Relaxed structures from a DFT study of interstitial H in a stack of orthorhombic Hf0.5Zr0.5O2 between W(001) electrodes with 6.0 more O per nm²

They can include metastable forms and reference structures, such as a clean host or a free molecule. Learned potentials proposed many of the starting structures, and made any amorphous part.

A periodic cell (HHf30O136W78Zr30), relaxed in r2SCAN:
275
Lattice="11.3919 0 0 0.3881 11.6729 0 0.3466 0.543 26.3883" pbc="T T T"
W 9.351 4.969 0.019
W 6.768 6.876 0.046
W 11.256 7.654 0.001
W 8.564 9.462 0.029
W 1.582 10.367 -0.001
W 10.016 0.438 0.149
W 3.045 1.547 0.104
W 0.501 3.233 0.081
W 2.347 5.946 0.077
W 4.144 8.762 0.052
W 7.108 4.588 1.54
W 7.806 0.095 1.593
W 0.817 0.964 1.582
W 5.254 1.991 1.573
W 9.636 2.718 1.604
W 2.69 3.767 1.597
W 11.483 5.449 1.615
W 4.532 6.487 1.579
W 8.976 7.232 1.585
W 1.974 8.22 1.573
W 6.362 9.158 1.555
W 10.764 9.899 1.581
W 3.823 10.977 1.604
W 6.743 6.852 3.146
W 10.017 0.532 3.221
W 3.059 1.483 3.211
W 7.458 2.347 3.179
W 0.468 3.233 3.212
W 4.895 4.171 3.155
W 9.294 5.024 3.176
W 2.309 5.961 3.191
W 11.151 7.731 3.185
W 4.177 8.677 3.172
W 8.584 9.531 3.174
W 1.605 10.444 3.192
W 6.014 11.365 3.172
W 4.516 6.396 4.64
W 0.855 1.019 4.728
W 5.271 1.908 4.739
W 9.655 2.793 4.74
W 2.677 3.711 4.698
W 7.088 4.581 4.692
W 11.487 5.501 4.74
W 8.944 7.297 4.701
W 1.963 8.202 4.694
W 6.385 9.101 4.693
W 10.796 10.005 4.712
W 3.833 10.899 4.734
W 7.822 0.115 4.765
W 6.695 6.806 6.235
W 10.005 0.631 6.347
W 7.44 2.351 6.349
W 4.865 4.151 6.293
W 9.26 5.04 6.285
W 2.298 5.948 6.312
W 11.15 7.777 6.313
W 4.173 8.578 6.282
W 8.629 9.572 6.313
W 1.685 10.456 6.321
W 6.024 11.282 6.331
W 3.096 1.417 6.351
W 0.475 3.302 6.358
W 4.518 6.373 7.642
W 2.69 3.629 7.709
W 10.847 10.093 7.747
W 0.825 0.991 7.78
W 8.767 7.247 7.783
W 1.988 8.32 7.826
W 6.411 9.031 7.815
W 5.388 1.886 7.892
W 7.138 4.619 7.867
W 11.266 5.688 7.927
W 9.715 2.994 7.985
H 1.675 6.386 8.008
W 3.999 10.692 7.966
W 8.172 11.535 8.123
O 6.246 0.786 9.291
O 8.378 3.884 9.341
O 9.793 6.442 9.323
O 7.575 7.914 9.384
O 0.518 11.453 9.361
O 8.92 1.065 9.516
O 1.654 1.943 9.451
O 2.739 4.341 9.5
O 4.226 6.647 9.544
O 10.562 9.106 9.46
O 5.289 9.388 9.479
O 6.311 5.197 9.722
O 4.843 2.846 9.8
O 1.757 8.28 9.842
O 3.915 11.584 9.781
O 10.634 3.038 9.907
O 0.579 5.605 9.924
O 8.248 10.529 9.996
Zr 8.069 5.925 10.459
Zr 11.29 7.461 10.549
Zr 3.655 8.37 10.535
Zr 10.215 10.868 10.521
Zr 1.043 3.735 10.59
Zr 4.435 4.811 10.587
Zr 1.752 0.344 10.718
Zr 5.075 1.191 10.945
Zr 8.853 2.474 10.923
Zr 6.959 9.233 10.917
O 7.05 1.858 11.833
O 8.209 4.356 11.91
O 9.759 6.526 11.882
O 3.667 6.696 11.917
O 10.596 9.092 11.926
O 6.161 11.137 11.874
O 0.635 11.229 11.938
O 1.223 1.987 11.98
O 2.838 4.159 11.972
O 7.272 7.298 12.033
O 5.177 8.781 11.981
O 2.781 9.637 12.133
O 9.233 0.37 12.251
O 3.302 0.516 12.278
O 5.587 5.059 12.407
O 1.056 7.398 12.415
O 0.426 4.686 12.486
O 4.82 2.489 12.6
O 10.005 2.734 12.633
O 8.088 9.714 12.588
Hf 0.921 9.385 13.131
Hf 6.587 3.468 13.206
Hf 9.923 4.744 13.198
Hf 2.099 5.794 13.155
Hf 5.365 6.992 13.164
Hf 9.136 8.073 13.189
Hf 4.511 10.422 13.155
Hf 7.795 11.716 13.155
Hf 11.063 1.102 13.265
Hf 2.895 2.442 13.271
O 7.23 1.74 14.408
O 3.652 6.546 14.445
O 5.139 8.742 14.433
O 0.645 11.048 14.446
O 6.033 11.257 14.403
O 1.181 1.883 14.514
O 2.729 4.077 14.534
O 8.113 4.255 14.454
O 9.649 6.402 14.455
O 10.564 8.878 14.455
O 6.086 6.125 14.925
O 7.859 8.121 14.889
O 1.63 8.46 14.906
O 3.353 10.497 14.855
O 9.929 1.137 15.005
O 3.625 1.467 15.004
O 5.49 3.502 15.017
O 10.553 3.847 15.039
O 0.991 5.827 14.97
O 8.497 10.841 14.955
Zr 5.524 1.46 15.728
Zr 8.86 2.707 15.734
Zr 7.947 6.118 15.748
Zr 3.479 8.436 15.742
Zr 6.81 9.685 15.692
Zr 1.961 0.338 15.795
Zr 1.028 3.813 15.813
Zr 4.37 5.019 15.779
Zr 11.322 7.349 15.753
Zr 10.368 10.785 15.77
O 7.335 1.943 16.993
O 8.229 4.45 17.019
O 9.765 6.63 17.011
O 3.765 6.797 17.042
O 5.299 8.96 16.995
O 10.693 9.114 17.012
O 0.797 11.313 17.003
O 6.185 11.446 16.979
O 1.344 2.136 17.08
O 2.87 4.306 17.109
O 2.848 9.503 17.442
O 8.024 9.739 17.442
O 3.132 0.404 17.544
O 4.898 2.442 17.517
O 10.048 2.747 17.513
O 0.421 4.821 17.548
O 5.585 5.083 17.506
O 7.324 7.13 17.504
O 1.119 7.404 17.5
O 9.778 11.788 17.54
Hf 7.871 11.745 18.243
Hf 11.118 1.187 18.295
Hf 3.021 2.432 18.344
Hf 6.627 3.5 18.264
Hf 9.909 4.758 18.286
Hf 5.445 7.076 18.309
Hf 9.04 8.17 18.275
Hf 0.975 9.43 18.257
Hf 4.593 10.488 18.273
Hf 2.134 5.841 18.364
O 7.251 1.74 19.54
O 10.573 8.906 19.537
O 0.687 11.074 19.512
O 6.113 11.214 19.523
O 1.235 1.866 19.641
O 8.15 4.223 19.558
O 9.635 6.418 19.563
O 3.674 6.514 19.624
O 5.139 8.735 19.552
O 2.695 4.04 19.685
O 9.963 1.181 20.022
O 3.712 1.435 20.047
O 5.453 3.505 19.972
O 10.623 3.817 19.999
O 6.116 6.132 20.036
O 7.888 8.177 20.015
O 1.654 8.453 19.955
O 3.416 10.481 20.014
O 8.542 10.803 19.979
O 0.979 5.829 20.098
Zr 5.598 1.442 20.798
Zr 8.919 2.715 20.839
Zr 11.309 7.394 20.82
Zr 10.392 10.813 20.771
Zr 2.424 12.009 20.847
Zr 4.421 4.964 20.91
Zr 7.949 6.161 20.873
Zr 3.469 8.475 20.869
Zr 6.863 9.709 20.874
Zr 1.002 3.797 20.988
O 0.839 11.251 22.037
O 8.279 4.486 22.137
O 5.319 9.003 22.135
O 10.7 9.193 22.118
O 6.249 11.492 22.097
O 7.429 1.975 22.187
O 9.827 6.664 22.155
O 3.778 6.829 22.233
O 1.427 2.101 22.296
O 2.924 4.325 22.336
O 4.998 2.593 22.413
O 10.323 2.913 22.414
O 1.232 7.596 22.436
O 5.756 5.167 22.491
O 8.152 9.844 22.524
O 9.831 11.988 22.474
O 0.493 5.012 22.638
O 7.38 7.291 22.578
O 2.875 9.56 22.562
O 3.653 12.109 22.568
Hf 11.112 1.171 23.23
Hf 0.967 9.573 23.329
Hf 3.249 2.384 23.379
Hf 6.674 3.545 23.382
Hf 9.95 4.825 23.375
Hf 2.15 6.063 23.351
Hf 5.529 7.096 23.387
Hf 9.145 8.238 23.438
Hf 4.632 10.499 23.432
Hf 7.926 11.792 23.401
O 10.849 8.771 24.62
O 6.276 11.029 24.603
O 0.968 11.315 24.577
O 5.182 3.783 24.743
O 8.309 3.864 24.672
O 9.358 6.375 24.656
O 5.038 8.62 24.671
O 3.676 5.961 24.816
O 4.122 1.288 24.91
O 7.005 1.649 24.873
O 10.262 1.811 24.882
O 9.12 11.028 24.854
O 2.106 2.996 25.011
O 6.356 6.21 25.031
O 1.48 7.226 25.014
O 11.053 4.545 25.098
O 7.996 8.627 25.087
O 3.301 10.314 25.07
W 5.234 4.859 26.302
W 6.32 12.035 26.305
W 7.806 2.894 26.365
